Relaxed structures: R-3 ZnSnF6(01-12) on P63/mmc AgCoO2(0001)

1 cell of ZnSnF6(01-12) on 4 of AgCoO2(0001), with [2-1-10] along [1-100]; the film is strained by +4.0% and −1.2% in the plane and −0.1% along its normal. The learned potential PET-MAD placed the film on the substrate, for up to three pairs of terminations. DFT then relaxed up to 6 Å on each side of the interface, with the rest of the substrate held and the rest of the film rigid, and the same atoms of each slab alone.

The interface (16 Ag, 16 Co, 30 F, 32 O, 5 Sn and 5 Zn atoms), relaxed in r2SCAN+rVV10:
104
Lattice="0 4.9414 0 -5.7059 0 0 0 0 57.6" pbc="T T F"
Ag -4.272 0.669 7.212
Ag -1.419 0.669 7.212
O -2.853 1.622 8.896
O 0 1.622 8.896
O -4.279 4.153 8.937
O -1.426 4.153 8.937
Co -4.281 2.477 9.837
Co -1.428 2.477 9.837
Co -2.854 0.002 9.892
Co -0.002 0.002 9.892
O -4.281 0.843 10.816
O -1.428 0.843 10.816
O -2.854 3.282 10.799
O -0.001 3.282 10.799
Ag -4.279 0.824 12.908
Ag -1.427 0.824 12.908
Ag -2.853 3.294 12.908
Ag 0 3.294 12.908
O -4.279 0.824 15.01
O -1.427 0.824 15.01
O -2.853 3.294 15.01
O 0 3.294 15.01
Co -2.853 0 15.969
Co 0 0 15.969
Co -4.279 2.471 15.969
Co -1.427 2.471 15.969
O -2.853 1.647 16.928
O 0 1.647 16.928
O -4.279 4.118 16.928
O -1.427 4.118 16.928
Ag -2.853 1.647 19.029
Ag 0 1.647 19.029
Ag -4.279 4.118 19.029
Ag -1.427 4.118 19.029
O -2.853 1.647 21.131
O 0 1.647 21.131
O -4.279 4.118 21.131
O -1.427 4.118 21.131
Co -2.853 0 22.09
Co 0 0 22.09
Co -4.279 2.471 22.09
Co -1.427 2.471 22.09
O -4.279 0.824 23.049
O -1.427 0.824 23.049
O -2.853 3.294 23.049
O 0 3.294 23.049
Ag -4.279 0.824 25.15
Ag -1.427 0.824 25.15
Ag -2.853 3.294 25.15
Ag 0 3.294 25.15
O -2.863 3.303 27.247
O -0.006 3.301 27.246
O -4.287 0.81 27.261
O -1.435 0.809 27.258
Co -2.866 0 28.233
Co -0.005 0 28.231
Co -4.286 2.466 28.198
Co -1.437 2.46 28.188
O -0.014 1.668 29.146
O -2.856 1.672 29.152
O -4.286 4.087 29.169
O -1.435 4.086 29.166
Ag -0.099 3.152 30.92
Ag -2.857 3.207 30.953
F -4.432 4.936 31.918
F -2.577 1.594 33.165
F -5.337 2.301 33.242
Sn -4.276 0.667 33.736
Zn -1.43 3.15 33.699
F -3.153 4.038 34.232
F -0.325 4.753 34.182
F -4.065 1.38 35.568
F -1.197 2.414 35.568
F -5.02 4.016 36.872
F -2.09 4.681 36.903
Zn -3.852 0.643 37.416
Sn -0.998 3.112 37.409
F -5.618 1.54 37.923
F -2.692 2.225 37.936
F -0.75 3.835 39.235
F -3.608 4.861 39.255
F -1.67 1.533 40.551
F -4.448 2.22 40.564
Sn -3.366 0.644 41.084
Zn -0.513 3.114 41.085
F -2.283 4.011 41.602
F -5.062 4.695 41.615
F -3.121 1.364 42.914
F -0.273 2.39 42.934
F -4.04 4.003 44.23
F -1.113 4.691 44.243
Zn -2.884 0.643 44.764
Sn -0.031 3.114 44.764
F -4.636 1.559 45.288
F -1.719 2.219 45.297
F -5.53 3.896 46.561
F -2.659 4.906 46.684
F -0.793 1.542 48
F -3.721 2.088 47.991
Zn -5.366 3.115 48.372
Sn -2.495 0.607 48.565
F -1.322 3.984 48.992
F -4.154 4.512 49.042
F -2.354 1.352 50.306

The strained slab of R-3 ZnSnF6(01-12) alone (30 F, 5 Sn and 5 Zn atoms), relaxed in r2SCAN+rVV10:
40
Lattice="0 4.9414 0 -5.7059 0 0 0 0 32" pbc="T T F"
F -4.345 4.883 6.779
F -2.554 1.708 8.062
F -5.377 2.237 8.117
Sn -4.21 0.669 8.521
Zn -1.337 3.093 8.753
F -2.99 4.13 9.095
F -0.201 4.681 9.084
F -4.041 1.311 10.4
F -1.168 2.314 10.553
F -4.992 3.986 11.801
F -2.063 4.642 11.819
Zn -3.825 0.627 12.294
Sn -0.966 3.088 12.353
F -5.587 1.514 12.849
F -2.661 2.199 12.862
F -0.72 3.809 14.161
F -3.577 4.835 14.181
F -1.639 1.507 15.477
F -4.417 2.194 15.49
Sn -3.335 0.618 16.01
Zn -0.482 3.088 16.011
F -2.252 3.985 16.529
F -5.032 4.669 16.541
F -3.091 1.338 17.84
F -0.242 2.364 17.86
F -4.01 3.977 19.156
F -1.082 4.665 19.169
Zn -2.853 0.617 19.69
Sn 0 3.088 19.69
F -4.605 1.533 20.214
F -1.689 2.193 20.223
F -5.499 3.87 21.487
F -2.629 4.88 21.61
F -0.763 1.516 22.926
F -3.691 2.062 22.917
Zn -5.336 3.089 23.298
Sn -2.464 0.581 23.491
F -1.291 3.958 23.918
F -4.123 4.486 23.968
F -2.323 1.326 25.232
